Relaxed surfaces of Mg2Pd3Au (P21/m)

Miller indices refer to the conventional cell with roughly a = 5.5 Å, b = 4.2 Å, c = 8.1 Å, beta = 90.3°. A slab's termination, or an adsorbate's site, needn't be the most stable one. Unless it was free, the lattice is the bulk crystal's, which may come from another functional.

A (210) slab (10 Au, 20 Mg and 30 Pd atoms), relaxed in r2SCAN+rVV10:
60
Lattice="8.2211 0 0 0.1798 9.9028 0 0 0 23.8922" pbc="T T F"
Mg 0.879 2.869 7.129
Mg 3.524 7.885 7.063
Au 2.344 5.353 7.192
Pd 2.032 0.425 7.251
Mg 7.503 0.119 7.416
Pd 3.606 2.783 7.354
Pd 0.846 7.715 7.397
Pd 4.798 0.228 7.541
Mg 5.126 5.033 7.495
Au 6.256 7.586 7.541
Pd 6.404 2.605 7.608
Pd 7.793 5.184 7.556
Pd 2.02 3.805 9.436
Pd 0.614 1.317 9.489
Mg 3.328 1.344 9.496
Pd 3.639 6.273 9.499
Au 2.328 8.769 9.477
Mg 0.911 6.242 9.578
Pd 4.814 3.64 9.793
Mg 7.523 3.627 9.769
Mg 5.074 8.536 9.828
Pd 7.756 8.582 9.795
Au 6.088 1.102 9.878
Pd 6.383 6.047 9.865
Au 2.13 2.303 11.744
Mg 3.322 4.796 11.7
Pd 2.028 7.27 11.748
Pd 0.641 4.717 11.839
Mg 0.892 9.708 11.789
Pd 3.606 9.677 11.849
Pd 4.795 7.063 12.043
Pd 7.58 2.12 12.054
Au 6.091 4.534 12.148
Mg 7.509 7.032 12.103
Pd 6.373 9.47 12.144
Mg 4.899 2.04 12.192
Pd 1.838 0.79 14.027
Au 2.133 5.734 14.015
Mg 0.698 3.21 14.123
Pd 3.407 3.197 14.099
Pd 0.645 8.158 14.098
Mg 3.326 8.203 14.065
Mg 7.311 0.595 14.314
Pd 4.583 0.564 14.393
Mg 4.893 5.493 14.396
Pd 7.607 5.52 14.403
Au 6.073 7.97 14.416
Pd 6.201 3.032 14.456
Pd 0.428 1.653 16.337
Pd 1.817 4.232 16.284
Mg 3.095 1.804 16.397
Pd 3.423 6.609 16.351
Au 2.145 9.154 16.352
Pd 4.615 4.054 16.538
Mg 0.718 6.718 16.476
Pd 7.555 9.025 16.495
Pd 6.189 6.412 16.641
Au 5.878 1.484 16.7
Mg 7.343 3.968 16.763
Mg 4.877 8.855 16.829

A (013) slab (10 Au, 20 Mg and 30 Pd atoms), relaxed in r2SCAN+rVV10:
60
Lattice="5.5131 0 0 -0.2682 14.8272 0 0 0 23.6482" pbc="T T F"
Mg 3.666 7.306 7.125
Mg 4.481 14.689 7.1
Au 5.127 4.851 7.222
Mg 1.862 9.912 7.227
Pd 3.754 2.399 7.301
Mg 1.069 2.498 7.261
Pd 4.649 9.834 7.278
Pd 3.144 12.273 7.293
Au 0.39 12.365 7.339
Pd 2.371 4.951 7.412
Pd 0.892 7.384 7.388
Pd 1.78 14.793 7.394
Pd 3.102 8.788 9.397
Au 5.189 1.37 9.459
Mg 3.643 3.88 9.481
Pd 4.645 6.355 9.482
Mg 4.466 11.268 9.458
Pd 3.478 13.778 9.528
Pd 2.416 1.506 9.63
Pd 0.86 3.924 9.609
Mg 1.872 6.436 9.627
Au 0.365 8.913 9.624
Pd 1.81 11.334 9.603
Mg 0.819 13.863 9.664
Pd 3.108 5.368 11.733
Mg 4.452 7.826 11.7
Mg 3.641 0.438 11.761
Pd 4.652 2.909 11.752
Pd 3.444 10.31 11.768
Au 4.896 12.779 11.758
Pd 0.862 0.516 11.896
Mg 1.872 2.987 11.888
Au 0.349 5.473 11.891
Pd 1.8 7.942 11.88
Mg 0.793 10.426 11.948
Pd 2.137 12.884 11.915
Pd 3.097 1.919 14.018
Mg 4.426 4.389 13.984
Pd 3.435 6.918 14.045
Au 4.88 9.338 14.024
Mg 3.373 11.816 14.021
Pd 4.385 14.328 14.04
Pd 1.767 4.474 14.12
Au 0.324 2.055 14.189
Mg 0.778 6.984 14.191
Pd 0.6 11.897 14.166
Mg 1.602 14.372 14.167
Pd 2.143 9.464 14.251
Pd 2.874 13.301 16.236
Pd 1.759 1.025 16.347
Pd 3.465 3.459 16.254
Au 4.854 5.887 16.31
Pd 4.353 10.868 16.26
Mg 4.444 0.927 16.387
Pd 2.101 5.979 16.355
Mg 3.383 8.34 16.421
Pd 0.596 8.418 16.37
Au 0.118 13.401 16.427
Mg 0.764 3.562 16.548
Mg 1.579 10.946 16.523

A (010) slab (6 Au, 12 Mg and 18 Pd atoms), relaxed in r2SCAN+rVV10:
36
Lattice="5.5131 0 0 -0.2682 8.2167 0 0 0 24.6053" pbc="T T F"
Mg 3.448 7.441 7.045
Mg 0.87 4.947 7.058
Pd 2.948 1.869 7.202
Au 0.183 2.223 7.158
Pd 3.589 4.626 7.243
Pd 0.684 7.723 7.246
Pd 2.218 6.265 9.127
Pd 4.614 0.588 9.202
Pd 1.747 3.501 9.19
Au 4.969 6.066 9.169
Mg 1.858 0.788 9.271
Mg 4.413 3.265 9.268
Pd 3.105 1.956 11.295
Au 0.353 2.138 11.282
Pd 3.461 4.748 11.259
Mg 0.811 4.912 11.256
Mg 3.383 7.447 11.258
Pd 0.597 7.588 11.267
Pd 4.648 0.629 13.338
Mg 1.862 0.77 13.347
Mg 4.434 3.304 13.349
Pd 1.784 3.468 13.346
Au 4.892 6.079 13.323
Pd 2.139 6.261 13.31
Mg 0.832 4.952 15.338
Mg 3.387 7.429 15.334
Au 0.276 2.15 15.436
Pd 3.498 4.716 15.415
Pd 0.631 7.628 15.404
Pd 3.027 1.952 15.478
Pd 4.561 0.494 17.359
Pd 1.656 3.59 17.362
Au 5.062 5.994 17.447
Pd 2.297 6.347 17.403
Mg 4.375 3.27 17.547
Mg 1.797 0.776 17.561

A (014) slab (12 Au, 24 Mg and 36 Pd atoms), relaxed in r2SCAN+rVV10:
72
Lattice="5.5131 0 0 -0.2682 18.3937 0 0 0 25.1504" pbc="T T F"
Mg 0.84 17.908 7.357
Pd 3.53 17.938 7.36
Au 5.18 1.917 7.486
Pd 2.404 1.968 7.711
Mg 3.686 4.33 7.697
Pd 0.917 4.382 7.964
Mg 1.875 6.889 8.112
Pd 4.662 6.804 8.159
Pd 3.156 9.21 8.47
Au 0.4 9.295 8.525
Mg 4.497 11.619 8.564
Pd 1.795 11.683 8.88
Mg 0.81 14.195 9.042
Pd 3.483 14.077 9.074
Au 4.877 16.481 9.241
Pd 2.114 16.578 9.39
Mg 3.625 0.612 9.643
Pd 0.842 0.639 9.752
Pd 4.627 3.072 9.918
Mg 1.856 3.134 10.068
Pd 3.094 5.498 10.128
Au 0.36 5.591 10.374
Mg 4.469 7.945 10.498
Pd 1.815 7.997 10.647
Pd 3.485 10.429 10.872
Mg 0.824 10.495 11.019
Au 4.917 12.836 11.115
Pd 2.142 12.938 11.294
Mg 3.377 15.295 11.431
Pd 0.598 15.345 11.548
Pd 4.395 17.738 11.738
Mg 1.606 17.792 11.868
Pd 3.095 1.792 12.023
Au 0.336 1.881 12.192
Mg 4.447 4.243 12.294
Pd 1.796 4.333 12.482
Pd 3.449 6.699 12.669
Mg 0.798 6.789 12.857
Au 4.909 9.151 12.958
Pd 2.15 9.24 13.128
Mg 3.371 11.634 13.282
Pd 0.581 11.688 13.413
Pd 4.379 14.081 13.603
Mg 1.6 14.131 13.72
Pd 2.834 16.487 13.857
Au 0.06 16.589 14.036
Mg 4.421 0.537 14.131
Pd 1.76 0.604 14.278
Pd 3.43 3.035 14.503
Mg 0.776 3.087 14.653
Au 4.885 5.441 14.777
Pd 2.151 5.534 15.023
Mg 3.389 7.899 15.083
Pd 0.618 7.96 15.232
Pd 4.403 10.393 15.398
Mg 1.62 10.42 15.507
Pd 2.862 12.847 15.76
Au 0.1 12.944 15.91
Mg 4.167 15.231 16.109
Pd 1.493 15.349 16.076
Pd 3.182 17.743 16.271
Au 4.845 1.737 16.626
Mg 0.48 17.807 16.587
Pd 2.089 1.822 16.68
Mg 3.37 4.143 17.039
Pd 0.583 4.228 16.991
Pd 4.328 6.65 17.187
Pd 2.841 9.064 17.439
Mg 1.558 6.702 17.454
Au 0.065 9.115 17.664
Pd 1.447 11.488 17.791
Mg 4.137 11.518 17.793

A (011) slab (6 Au, 12 Mg and 18 Pd atoms), relaxed in r2SCAN+rVV10:
36
Lattice="5.5131 0 0 -0.2682 9.1891 0 0 0 25.4401" pbc="T T F"
Au 4.88 8.688 7.284
Pd 2.125 8.942 7.42
Mg 1.75 2.166 8.386
Pd 3.447 6.604 8.445
Mg 0.799 6.722 8.408
Pd 4.518 1.846 8.488
Mg 4.439 4.336 9.442
Pd 1.758 4.534 9.664
Mg 3.344 8.954 9.699
Pd 0.596 9.133 9.753
Pd 3.027 2.246 10.807
Au 4.895 6.791 10.833
Au 0.287 2.443 10.897
Pd 2.12 6.965 10.931
Pd 4.659 0.099 12.086
Pd 3.494 4.683 12.071
Mg 1.866 0.248 12.169
Mg 0.823 4.859 12.168
Mg 4.422 2.488 13.272
Mg 3.378 7.099 13.271
Pd 1.751 2.664 13.369
Pd 0.586 7.248 13.354
Pd 3.125 0.382 14.509
Au 4.958 4.905 14.543
Au 0.35 0.556 14.607
Pd 2.218 5.101 14.633
Pd 4.381 7.403 15.687
Mg 1.633 7.582 15.741
Pd 3.487 2.814 15.776
Mg 0.806 3.011 15.998
Mg 4.446 0.626 17.033
Pd 1.798 0.743 16.995
Pd 0.727 5.501 16.952
Mg 3.495 5.181 17.054
Pd 2.852 7.595 18.02
Au 0.097 7.848 18.156

A (012) slab (8 Au, 16 Mg and 24 Pd atoms), relaxed in r2SCAN+rVV10:
48
Lattice="5.5131 0 0 -0.2682 11.6283 0 0 0 25.5829" pbc="T T F"
Mg 3.697 0.317 7.264
Pd 0.949 0.277 7.481
Au 4.859 9.463 7.696
Pd 2.123 9.575 7.855
Pd 3.47 7.069 8.216
Mg 0.784 7.164 8.162
Mg 4.399 4.543 8.467
Pd 1.709 4.687 8.749
Pd 2.981 2.168 9.029
Au 0.242 2.328 9.121
Pd 4.377 11.374 9.639
Mg 1.616 11.465 9.787
Mg 3.373 8.93 10.096
Pd 0.59 9.003 10.212
Au 4.898 6.467 10.527
Pd 2.132 6.625 10.664
Pd 3.452 4.077 11.016
Mg 0.784 4.214 11.146
Mg 4.42 1.627 11.449
Pd 1.756 1.749 11.633
Pd 2.839 10.823 12.027
Au 0.076 10.974 12.165
Pd 4.388 8.42 12.508
Mg 1.606 8.532 12.632
Mg 3.371 5.991 12.95
Pd 0.589 6.103 13.075
Au 4.9 3.549 13.418
Pd 2.138 3.701 13.556
Pd 3.489 1.146 13.95
Mg 0.825 1.268 14.133
Mg 4.193 10.31 14.436
Pd 1.525 10.446 14.567
Pd 2.845 7.899 14.919
Au 0.079 8.056 15.056
Pd 4.387 5.52 15.371
Mg 1.604 5.593 15.487
Mg 3.36 3.059 15.795
Pd 0.6 3.149 15.944
Au 5.003 0.567 16.462
Pd 2.264 0.727 16.553
Pd 3.268 9.837 16.834
Mg 0.577 9.98 17.116
Mg 4.192 7.36 17.421
Pd 1.507 7.454 17.366
Pd 2.854 4.948 17.728
Au 0.118 5.06 17.887
Pd 4.296 2.618 18.102
Mg 1.548 2.578 18.319

A (211) slab (10 Au, 20 Mg and 30 Pd atoms), relaxed in r2SCAN+rVV10:
60
Lattice="9.193 0 0 -3.5215 9.2573 0 0 0 24.7178" pbc="T T F"
Mg 5.074 3.679 7.404
Pd 3.255 8.297 7.385
Au 5.269 6.444 7.65
Pd 7.149 1.904 7.776
Mg 9.162 0.043 7.851
Mg 0.38 3.195 7.914
Pd -1.733 4.785 8.036
Pd -1.489 7.656 8.161
Pd 2.31 1.394 8.311
Au 0.78 6.058 8.312
Mg 0.891 8.858 8.433
Pd 2.791 4.113 8.77
Pd 4.762 2.068 9.428
Mg 3.195 6.683 9.468
Au 6.812 0.176 9.851
Pd 5.239 4.87 9.901
Pd 0.127 1.441 10.139
Mg 7.213 3.069 10.108
Pd 5.573 7.767 10.159
Mg -1.484 6.128 10.285
Pd 0.448 4.305 10.406
Au -1.092 9.029 10.504
Mg 2.527 2.496 10.824
Pd 0.95 7.147 10.937
Pd 2.908 5.066 11.581
Mg 4.843 0.43 11.743
Au 4.979 3.172 12.051
Pd 3.408 7.845 12.075
Pd 7.247 1.486 12.311
Mg 5.328 6.027 12.323
Pd 7.457 4.427 12.407
Mg -3.339 9.143 12.394
Pd -1.418 7.325 12.643
Au 0.532 2.74 12.667
Mg 0.668 5.483 12.975
Pd 2.602 0.847 13.137
Pd 1.039 8.023 13.781
Mg 2.984 3.417 13.894
Au 3.081 6.141 14.214
Pd 5.063 1.607 14.312
Mg 3.473 9.042 14.433
Mg 7.491 2.844 14.61
Pd 5.383 4.472 14.579
Pd 5.609 7.403 14.558
Pd 0.272 1.043 14.816
Au -1.302 5.737 14.867
Mg -1.205 8.487 15.249
Pd 0.749 3.845 15.29
Pd 2.72 1.799 15.948
Mg 1.099 6.312 16.285
Pd 3.2 4.518 16.406
Au 1.209 9.112 16.406
Pd 3.478 7.514 16.557
Pd 7.244 1.128 16.682
Mg 5.131 2.718 16.804
Pd 7.555 4.009 16.942
Mg 5.542 5.87 16.867
Au -3.28 8.726 17.068
Mg 0.437 2.234 17.314
Pd -1.266 6.873 17.332

A (100) slab (4 Au, 8 Mg and 12 Pd atoms), relaxed in r2SCAN+rVV10:
24
Lattice="4.1141 0 0 0 8.2211 0 0 0 24.4479" pbc="T T F"
Au 3.086 5.931 7.288
Mg 3.086 3.129 7.647
Pd 3.086 0.463 7.694
Pd 1.029 4.635 8.648
Mg 1.029 7.356 8.594
Pd 1.029 1.893 8.977
Pd 3.086 6.222 9.963
Mg 3.086 0.724 10.322
Pd 3.086 3.427 10.286
Mg 1.029 4.893 11.294
Pd 1.029 7.577 11.417
Au 1.029 2.142 11.754
Au 3.086 6.079 12.694
Pd 3.086 0.644 13.03
Mg 3.086 3.328 13.154
Mg 1.029 7.497 14.126
Pd 1.029 4.794 14.162
Pd 1.029 1.999 14.485
Pd 3.086 6.329 15.47
Pd 3.086 3.586 15.8
Mg 3.086 0.865 15.854
Mg 1.029 5.092 16.801
Pd 1.029 7.758 16.754
Au 1.029 2.29 17.16

A (10-1) slab (6 Au, 12 Mg and 18 Pd atoms), relaxed in r2SCAN+rVV10:
36
Lattice="4.1141 0 0 0 9.748 0 0 0 27.5979" pbc="T T F"
Mg 3.086 5.15 7.228
Pd 1.029 3.383 7.71
Mg 3.086 1.603 7.884
Pd 1.029 9.634 8.205
Au 3.086 7.77 8.285
Pd 1.029 5.886 8.777
Pd 3.086 3.864 9.526
Au 1.029 1.967 10.02
Pd 3.086 0.053 10.208
Mg 1.029 8.09 10.343
Pd 3.086 6.428 10.728
Mg 1.029 4.573 11.103
Mg 3.086 2.204 11.823
Pd 1.029 0.348 12.244
Mg 3.086 8.436 12.64
Pd 1.029 6.724 12.745
Au 3.086 4.78 12.934
Pd 1.029 2.879 13.437
Pd 3.086 0.936 14.161
Au 1.029 8.783 14.664
Pd 3.086 6.84 14.852
Mg 1.029 5.128 14.958
Pd 3.086 3.468 15.354
Mg 1.029 1.611 15.775
Mg 3.086 8.991 16.495
Pd 1.029 7.136 16.87
Mg 3.086 5.473 17.255
Pd 1.029 3.762 17.39
Au 3.086 1.849 17.578
Pd 1.029 9.699 18.072
Pd 3.086 7.677 18.821
Au 1.029 5.794 19.313
Pd 3.086 3.929 19.392
Mg 1.029 2.212 19.714
Pd 3.086 0.432 19.887
Mg 1.029 8.413 20.37

A (001) slab (4 Au, 8 Mg and 12 Pd atoms), relaxed in r2SCAN+rVV10:
24
Lattice="4.1141 0 0 0 5.5131 0 0 0 29.5067" pbc="T T F"
Mg 3.086 1.136 7.373
Pd 3.086 3.805 7.356
Au 1.029 5.207 8.485
Pd 1.029 2.417 8.655
Mg 3.086 3.665 9.905
Pd 3.086 0.893 10.046
Pd 1.029 4.693 11.27
Mg 1.029 1.904 11.4
Pd 3.086 3.132 12.595
Au 3.086 0.381 12.792
Mg 1.029 4.468 13.945
Pd 1.029 1.815 14.13
Pd 3.086 3.43 15.376
Mg 3.086 0.777 15.562
Au 1.029 4.864 16.714
Pd 1.029 2.112 16.912
Mg 3.086 3.341 18.106
Pd 3.086 0.552 18.236
Pd 1.029 4.352 19.46
Mg 1.029 1.58 19.602
Pd 3.086 2.828 20.851
Au 3.086 0.038 21.022
Mg 1.029 4.109 22.134
Pd 1.029 1.44 22.151

A (021) slab (12 Au, 24 Mg and 36 Pd atoms), relaxed in r2SCAN+rVV10:
72
Lattice="5.5131 0 0 -0.5363 16.9406 0 0 0 25.99" pbc="T T F"
Mg 0.495 14.174 7.222
Pd 3.181 13.927 7.34
Au 4.999 6.686 7.534
Pd 2.245 6.967 7.631
Mg 3.129 16.612 7.763
Pd 0.367 16.755 8.026
Mg 1.522 9.512 8.069
Pd 4.286 9.203 8.236
Pd 2.86 2.126 8.541
Au 0.094 2.421 8.555
Mg 4.207 11.856 8.629
Pd 1.496 12.145 8.794
Pd 3.662 4.764 9.046
Mg 0.99 4.982 9.009
Au 4.637 14.678 9.494
Pd 1.871 14.879 9.519
Mg 3.415 7.396 9.855
Pd 0.656 7.618 9.87
Pd 4.581 0.379 10.199
Mg 1.83 0.55 10.297
Pd 2.797 10.12 10.39
Au 0.056 10.319 10.442
Mg 4.348 2.975 10.852
Pd 1.7 3.188 10.87
Pd 3.214 12.806 11.07
Mg 0.546 13.007 11.127
Au 4.965 5.606 11.467
Pd 2.197 5.805 11.526
Mg 3.098 15.446 11.806
Pd 0.313 15.608 11.863
Pd 4.387 8.309 12.129
Mg 1.602 8.465 12.168
Pd 3.085 1.178 12.534
Au 0.327 1.362 12.564
Mg 4.16 10.915 12.728
Pd 1.504 11.08 12.77
Pd 3.473 3.862 13.22
Mg 0.817 4.027 13.262
Au 4.65 13.58 13.426
Pd 1.892 13.764 13.456
Mg 3.375 6.478 13.822
Pd 0.59 6.633 13.861
Pd 4.127 16.275 14.127
Mg 1.342 16.437 14.184
Pd 2.779 9.137 14.464
Au 0.012 9.336 14.523
Mg 4.431 1.936 14.863
Pd 1.762 2.136 14.92
Pd 3.277 11.754 15.12
Mg 0.629 11.968 15.138
Au 4.921 4.623 15.548
Pd 2.18 4.822 15.6
Mg 3.146 14.392 15.693
Pd 0.396 14.563 15.791
Pd 4.32 7.324 16.12
Mg 1.561 7.546 16.135
Pd 3.105 0.063 16.471
Au 0.34 0.264 16.496
Pd 1.314 10.179 16.944
Mg 3.987 9.96 16.981
Pd 3.481 2.798 17.196
Mg 0.769 3.087 17.361
Au 4.883 12.521 17.435
Pd 2.117 12.816 17.449
Pd 0.69 5.739 17.754
Mg 3.454 5.43 17.921
Pd 4.073 15.128 17.964
Mg 1.312 15.27 18.227
Pd 2.732 7.975 18.359
Au -0.022 8.257 18.456
Pd 1.795 1.016 18.65
Mg 4.482 0.768 18.768

A (110) slab (8 Au, 16 Mg and 24 Pd atoms), relaxed in r2SCAN+rVV10 with the first 18 atoms held:
48
Lattice="6.879 0 0 -0.2149 8.2183 0 0 0 26.9769" pbc="T T F"
Pd 5.587 0.608 11.345
Mg 5.427 3.294 11.278
Au 5.747 6.059 11.571
Pd 3.125 1.929 12.1
Pd 3.364 4.707 12.333
Mg 3.31 7.423 12.346
Mg 0.893 0.731 12.978
Pd 0.84 3.447 12.992
Pd 1.078 6.225 13.224
Au 5.335 2.095 13.753
Mg 5.656 4.86 14.047
Pd 5.495 7.546 13.979
Pd 3.127 0.544 14.642
Mg 2.966 3.229 14.574
Au 3.287 5.995 14.868
Pd 0.665 1.865 15.397
Pd 0.903 4.643 15.629
Mg 0.85 7.359 15.643
Au 3.328 2.253 7.269
Mg 3.806 5.005 7.504
Pd 3.441 7.717 7.518
Mg 0.934 3.367 7.884
Pd 1.217 0.683 8.16
Au 1.328 6.09 8.26
Pd 5.608 1.979 8.76
Mg 5.776 7.472 8.864
Pd 5.887 4.77 9.075
Mg 3.381 0.803 9.736
Pd 3.324 3.526 9.712
Pd 3.58 6.309 9.913
Au 0.909 2.194 10.451
Mg 1.264 4.941 10.749
Pd 1.056 7.617 10.705
Mg 5.287 0.673 16.266
Pd 5.293 3.38 16.269
Pd 5.503 6.184 16.529
Au 2.846 2.042 17.036
Mg 3.167 4.8 17.294
Pd 3.026 7.484 17.27
Pd 0.609 0.492 17.892
Mg 0.523 3.154 18.085
Au 0.786 5.961 18.236
Pd 5.061 1.778 18.655
Pd 5.294 4.599 18.822
Mg 5.297 7.333 19.006
Mg 2.711 0.589 19.508
Pd 2.914 3.328 19.452
Pd 3.092 6.105 19.65

A (11-4) slab (12 Au, 24 Mg and 36 Pd atoms), relaxed in r2SCAN+rVV10:
72
Lattice="6.879 0 0 -3.1781 15.4031 0 0 0 24.5335" pbc="T T F"
Pd 2.935 11.995 7.386
Pd 5.868 2.121 7.502
Mg 5.264 4.715 7.46
Au 2.772 14.733 7.495
Pd 5.128 7.356 7.849
Mg -1.999 10.222 7.785
Mg -1.73 13.445 7.859
Pd 1.305 0.794 8.185
Mg 1.177 3.486 8.29
Au 0.389 8.988 8.376
Pd 0.622 6.111 8.465
Pd 0.301 11.784 8.568
Pd 0.378 14.732 8.906
Au 3.522 2.179 8.994
Mg 2.805 7.65 8.997
Pd 3.245 5.043 9.089
Pd 2.593 10.244 9.418
Mg 2.405 13.06 9.647
Mg 5.904 0.853 9.745
Pd 5.757 3.638 9.824
Pd -1.845 8.949 10.145
Au -2.081 11.777 10.099
Mg 5.493 6.28 10.181
Pd -2.118 14.588 10.363
Pd 1.178 2.116 10.701
Au 1.058 4.93 10.923
Pd 0.829 7.778 10.865
Mg 0.371 10.413 10.88
Pd 0.144 13.062 11.159
Mg 3.188 0.459 11.307
Mg 3.427 3.643 11.379
Pd 3.256 6.453 11.606
Mg 3.027 9.101 11.872
Pd 2.614 11.745 11.949
Au 2.354 14.574 11.906
Pd 5.479 2.031 12.102
Pd 5.53 4.878 12.432
Au -1.402 7.737 12.628
Pd -1.662 10.567 12.585
Mg -2.074 13.21 12.662
Pd 0.875 0.455 12.927
Mg 0.704 3.265 13.154
Mg 0.943 6.449 13.226
Pd 0.809 9.249 13.374
Au 3.072 1.978 13.61
Mg 0.582 11.898 13.653
Pd 0.123 14.533 13.668
Pd 2.953 4.792 13.832
Pd 3.07 7.723 14.17
Mg 5.517 0.628 14.353
Au 3.034 10.534 14.434
Pd 2.797 13.362 14.388
Pd 5.253 3.27 14.71
Mg 5.106 6.055 14.789
Mg -1.453 9.252 14.887
Pd -1.64 12.067 15.116
Pd 0.885 1.865 15.445
Au 0.609 4.729 15.54
Mg -1.852 14.661 15.536
Pd 0.574 7.58 15.628
Pd 0.651 10.527 15.965
Pd 3.508 0.797 16.069
Mg 2.954 3.422 16.244
Au 0.564 13.323 16.157
Pd 2.825 6.114 16.348
Mg 2.683 8.866 16.674
Mg 2.952 12.089 16.749
Pd 2.704 14.955 16.684
Pd 5.141 4.787 17.031
Au 5.06 7.578 17.038
Mg 5.745 2.193 17.074
Pd -1.982 10.316 17.147
